Relaxed structures from a DFT study of B on N's site in YAl3N4 (Cm)

They can include metastable forms and reference structures, such as a clean host or a free molecule. Learned potentials proposed many of the starting structures, and made any amorphous part.

A periodic cell (Al27BN35Y9, charge +1, net moment 1 μB), relaxed in DD-RSH-CAM:
72
Lattice="0 -9.8123 0 9.1326 0 5.0285 -8.6343 -4.9061 5.0669" pbc="T T T"
N 0.062 -8.147 1.338
N 0.06 -1.663 1.335
N 0.149 -4.906 1.413
N 2.454 -9.81 1.674
Al 1.859 -4.904 2.136
Al 1.704 -8.088 2.171
Al 1.703 -1.72 2.167
Al -1.355 -8.162 2.517
Al -1.342 -4.908 2.516
Al -1.355 -1.652 2.518
N 4.774 -4.906 3.414
N -1.215 -9.813 3.469
N 4.897 -8.14 3.503
N 4.896 -1.669 3.501
N -1.291 -6.531 3.556
N -1.29 -3.283 3.555
N -4.556 -6.612 3.839
N -4.56 -3.202 3.84
N -4.59 -9.812 3.951
N 1.24 -8.145 4.004
N 1.287 -4.904 4.002
N 1.24 -1.663 4
Al -5.362 -4.908 4.065
Al -5.474 -11.44 4.41
Al -5.474 -8.185 4.409
Al 0.382 -9.811 4.496
Al 0.367 -6.525 4.522
Al 6.381 -4.905 4.46
Al 0.368 -3.285 4.521
Al 6.436 -8.072 4.577
Al 6.436 -1.737 4.575
Y 3.25 -8.188 4.96
Y 3.256 -4.908 5.019
Y 3.247 -1.631 4.959
Y -8.547 -11.406 5.077
Y -2.685 -9.813 5.071
Y -8.548 -8.22 5.077
Y -8.562 -4.904 5.076
Y -2.783 -6.401 5.192
Y -2.783 -3.405 5.19
N 3.388 -9.816 6.326
N 3.406 -6.573 6.321
B -4.912 -4.904 6.264
N 3.408 -3.244 6.322
N -2.535 -11.511 6.377
N -2.536 -8.113 6.375
N 0.11 -9.811 6.516
N 6.08 -8.188 6.501
N 0.172 -6.564 6.539
N 6.059 -4.907 6.476
N 0.175 -3.246 6.538
N 6.082 -1.626 6.502
N -5.815 -11.475 6.575
N -5.816 -8.147 6.573
Al -0.822 -11.447 7.145
Al 5.085 -9.813 7.104
Al -0.823 -8.175 7.145
Al 5.127 -6.587 7.055
Al -0.654 -4.905 7.082
Al 5.129 -3.228 7.056
Al -3.988 -11.458 7.532
Al 1.92 -9.815 7.46
Al -3.988 -8.167 7.531
Al 1.942 -6.584 7.453
Al 1.944 -3.232 7.453
Al -3.22 -4.904 7.882
N 2.034 -4.908 8.411
N 2.045 -11.438 8.462
N 2.044 -8.192 8.461
N -1.447 -4.904 8.949
N -1.326 -11.41 9.023
N -1.328 -8.211 9.023

A periodic cell (Al27BN35Y9), relaxed in DD-RSH-CAM:
72
Lattice="0 -9.8123 0 9.1326 0 5.0285 -8.6343 -4.9061 5.0669" pbc="T T T"
N 0.149 -8.187 1.36
N 0.163 -4.907 1.391
N 0.147 -1.627 1.358
Al 1.861 -4.906 2.153
N 2.727 -9.814 2.335
Al 1.734 -8.094 2.271
Al 1.732 -1.718 2.27
Al -1.322 -8.179 2.498
Al -1.338 -4.907 2.497
Al -1.322 -1.635 2.499
N 4.784 -4.906 3.432
N -1.196 -9.813 3.474
N 4.914 -8.151 3.46
N -1.283 -6.531 3.521
N -1.284 -3.285 3.522
N 4.916 -1.658 3.461
N -4.529 -6.588 3.837
N -4.534 -3.224 3.835
N -4.607 -9.811 3.933
Al -5.448 -4.907 4.043
N 1.284 -4.906 4.018
N 1.211 -11.506 4.078
N 1.213 -8.119 4.08
Al -5.464 -11.469 4.383
Al -5.463 -8.154 4.383
Al 0.382 -9.812 4.534
Al 6.475 -8.166 4.499
Al 0.346 -6.514 4.547
Al 6.399 -4.905 4.462
Al 0.345 -3.3 4.548
Al 6.476 -1.644 4.499
Y 3.263 -8.208 4.93
Y 3.261 -1.606 4.927
Y -2.7 -9.81 5.04
Y -8.403 -4.907 5.035
Y 3.261 -4.907 5.036
Y -8.542 -11.439 5.087
Y -8.54 -8.188 5.086
Y -2.742 -6.4 5.202
Y -2.749 -3.409 5.2
B -5.348 -4.907 6.118
N 3.393 -9.815 6.323
N 3.427 -6.604 6.298
N 3.427 -3.21 6.295
N -2.538 -11.484 6.36
N -2.538 -8.138 6.362
N 0.113 -9.812 6.536
N 6.107 -8.2 6.477
N 0.123 -6.572 6.53
N 6.069 -4.907 6.459
N 0.128 -3.237 6.53
N 6.108 -1.614 6.48
N -5.803 -11.479 6.623
N -5.804 -8.145 6.624
Al 5.149 -6.595 7.047
Al 5.148 -3.218 7.045
Al -0.829 -11.442 7.143
Al 5.103 -9.813 7.08
Al -0.83 -8.18 7.144
Al -0.737 -4.904 7.138
Al 1.911 -6.589 7.383
Al 1.913 -3.223 7.384
Al -3.975 -11.447 7.53
Al 1.926 -9.813 7.462
Al -3.976 -8.176 7.53
Al -3.817 -4.904 7.681
N 2.011 -4.906 8.225
N 2.041 -11.451 8.458
N 2.043 -8.174 8.455
N -1.319 -11.426 9.019
N -1.318 -8.196 9.02
N -1.267 -4.904 9.024

A periodic cell (Al27BN35Y9, charge -1, net moment 1 μB), relaxed in DD-RSH-CAM:
72
Lattice="0 -9.8123 0 9.1326 0 5.0285 -8.6343 -4.9061 5.0669" pbc="T T T"
N 0.154 -8.188 1.378
N 0.154 -4.908 1.395
N 0.152 -1.626 1.377
N 2.829 -6.547 1.599
N 2.829 -3.265 1.599
Al 1.851 -4.906 2.171
Al 1.768 -8.127 2.267
Al 1.768 -1.685 2.266
N 2.719 -9.812 2.451
Al -1.318 -8.175 2.506
Al -1.349 -4.908 2.505
Al -1.318 -1.639 2.507
N 4.805 -4.905 3.438
N -1.211 -9.813 3.48
N 4.933 -8.155 3.462
N -1.304 -6.526 3.531
N -1.303 -3.29 3.531
N 4.934 -1.653 3.462
N -4.52 -6.595 3.785
N -4.526 -3.219 3.783
N -4.611 -9.812 3.922
N 1.261 -4.907 4.033
N 1.179 -11.515 4.086
N 1.179 -8.111 4.089
Al -5.44 -4.908 4.09
Al -5.459 -11.484 4.363
Al -5.457 -8.139 4.362
Al 0.373 -9.813 4.531
Al 6.492 -8.182 4.493
Al 6.414 -4.905 4.462
Al 6.494 -1.63 4.494
Al 0.325 -6.513 4.556
Al 0.324 -3.302 4.556
Y 3.247 -8.221 4.891
Y 3.245 -1.593 4.889
Y -2.711 -9.81 5.044
Y 3.256 -4.907 5.015
Y -8.526 -11.449 5.097
Y -8.525 -8.179 5.097
Y -8.332 -4.906 5.053
Y -2.793 -6.391 5.212
Y -2.799 -3.412 5.207
B -5.391 -4.908 6.127
N 3.393 -9.815 6.308
N 3.424 -6.614 6.26
N 3.424 -3.2 6.259
N -2.537 -11.483 6.363
N -2.536 -8.139 6.364
N 6.072 -4.907 6.439
N 0.112 -9.812 6.543
N 6.116 -8.204 6.467
N 0.128 -6.572 6.542
N 0.132 -3.238 6.542
N 6.117 -1.61 6.471
Al 5.148 -6.598 7.015
Al 5.147 -3.216 7.014
Al -0.826 -11.447 7.146
Al 5.107 -9.812 7.064
Al -0.826 -8.175 7.147
Al -0.74 -4.904 7.146
Al 1.925 -6.584 7.372
Al 1.927 -3.226 7.373
Al -3.976 -11.448 7.537
Al 1.93 -9.812 7.454
Al -3.975 -8.174 7.536
Al -3.898 -4.903 7.658
N 2.04 -4.905 8.209
N 2.045 -8.172 8.449
N 2.044 -11.45 8.451
N -1.302 -11.429 9.022
N -1.301 -8.193 9.023
N -1.222 -4.905 9.037

A periodic cell (Al27BN35Y9, charge -2), relaxed in DD-RSH-CAM:
72
Lattice="0 -9.8123 0 9.1326 0 5.0285 -8.6343 -4.9061 5.0669" pbc="T T T"
N 0.179 -8.173 1.408
N 0.224 -4.925 1.411
N 0.147 -1.701 1.446
N 2.693 -9.829 2.425
Al 1.698 -8.129 2.445
N 2.806 -6.562 2.388
Al 1.713 -1.775 2.436
Al -1.336 -8.163 2.514
Al -1.304 -4.919 2.543
Al 1.75 -4.935 2.478
Al -1.344 -1.654 2.543
Al 4.711 -6.544 2.625
Al 4.707 -3.285 2.649
N 2.812 -3.335 2.657
Al -5.364 -11.403 3.512
N -1.318 -9.806 3.498
N 5.051 -8.226 3.459
N -1.362 -6.551 3.548
N 5.025 -4.931 3.538
N 5.058 -1.62 3.513
N -4.477 -6.467 3.552
N -1.368 -3.295 3.567
N -4.581 -9.737 3.662
N -4.505 -3.195 3.655
Al -5.428 -8.016 3.9
Al -5.453 -4.879 3.995
N 1.044 -11.46 4.215
N 1.063 -8.176 4.211
N 1.027 -4.937 4.23
Al 6.603 -8.204 4.478
Al 6.572 -4.901 4.505
Al 6.604 -1.616 4.522
Al 0.25 -9.815 4.599
Al 0.209 -6.557 4.641
Al 0.225 -3.288 4.629
Y 3.249 -8.186 4.777
Y 3.213 -4.854 4.803
Y 3.225 -1.647 4.773
Y -8.372 -11.463 5.08
Y -2.848 -9.803 5.063
Y -8.334 -8.184 5.085
Y -8.2 -4.954 5.146
Y -2.926 -6.436 5.215
Y -2.881 -3.395 5.21
N 3.423 -6.548 6.126
B -5.402 -5.101 6.099
N 3.415 -9.827 6.192
N 3.437 -3.225 6.217
N -2.59 -11.476 6.378
N -2.583 -8.16 6.408
N 6.165 -8.157 6.383
N 6.194 -4.885 6.408
N 6.15 -1.608 6.443
N 0.033 -13.058 6.567
N 0.013 -9.806 6.551
N 0.042 -6.567 6.569
Al 5.189 -6.505 6.835
Al 5.19 -9.743 6.861
Al 5.218 -3.28 6.889
Al -0.863 -11.438 7.165
Al 1.839 -9.766 7.249
Al -0.858 -8.169 7.183
Al 1.883 -6.524 7.232
Al -0.769 -4.919 7.19
Al 1.85 -3.265 7.26
Al -3.854 -4.946 7.656
N 1.997 -11.415 8.242
N 2.007 -8.148 8.207
N 2.002 -4.889 8.164
N -1.174 -11.448 9.055
N -1.166 -8.175 9.074
N -1.095 -4.913 9.086

A periodic cell (Al27BN35Y9, charge -2, net moment 2 μB), relaxed in DD-RSH-CAM:
72
Lattice="0 -9.8123 0 9.1326 0 5.0285 -8.6343 -4.9061 5.0669" pbc="T T T"
N 0.157 -8.205 1.367
N 0.155 -4.908 1.402
N 0.155 -1.607 1.369
N 2.829 -6.549 1.599
N 2.831 -3.265 1.602
Al 1.853 -4.907 2.175
Al 1.769 -8.14 2.261
Al 1.772 -1.669 2.258
N 2.738 -9.807 2.468
Al -1.319 -8.191 2.494
Al -1.354 -4.908 2.527
Al -1.319 -1.623 2.496
N 4.801 -4.907 3.448
N -1.215 -9.813 3.481
N 4.931 -8.148 3.482
N -1.304 -6.566 3.49
N -1.302 -3.251 3.489
N 4.93 -1.665 3.485
N -4.526 -6.605 3.772
N -4.529 -3.207 3.773
N -4.614 -9.811 3.928
N 1.253 -4.907 4.029
N 1.171 -11.516 4.081
N 1.168 -8.107 4.085
Al -5.428 -4.907 4.101
Al -5.455 -11.485 4.365
Al -5.455 -8.136 4.366
Al 0.368 -9.812 4.529
Al 6.492 -8.187 4.501
Al 6.411 -4.906 4.472
Al 6.493 -1.626 4.503
Al 0.297 -6.505 4.558
Al 0.3 -3.307 4.556
Y 3.239 -8.23 4.879
Y 3.238 -1.583 4.881
Y -8.317 -4.908 5.026
Y 3.246 -4.906 5.016
Y -8.521 -11.449 5.108
Y -2.708 -9.809 5.06
Y -8.52 -8.177 5.11
Y -2.792 -6.391 5.184
Y -2.791 -3.415 5.179
B -5.389 -4.918 6.131
N 3.42 -6.624 6.249
N 3.42 -3.189 6.249
N 3.389 -9.812 6.315
N -2.523 -11.469 6.386
N -2.519 -8.153 6.39
N 6.061 -4.907 6.44
N 0.13 -13.043 6.549
N 0.122 -9.812 6.549
N 6.111 -8.211 6.466
N 6.111 -1.602 6.468
N 0.128 -6.578 6.551
Al 5.142 -6.604 7.01
Al 5.142 -3.209 7.011
Al 5.102 -9.811 7.068
Al -0.808 -4.905 7.112
Al -0.827 -11.448 7.156
Al -0.824 -8.174 7.159
Al 1.924 -6.582 7.369
Al 1.924 -3.228 7.368
Al -3.961 -11.455 7.545
Al 1.926 -9.811 7.458
Al -3.96 -8.17 7.545
Al -3.822 -4.906 7.638
N 2.067 -4.904 8.189
N 2.043 -11.449 8.456
N 2.043 -8.173 8.455
N -1.298 -11.43 9.04
N -1.296 -8.195 9.044
N -1.223 -4.907 9.048
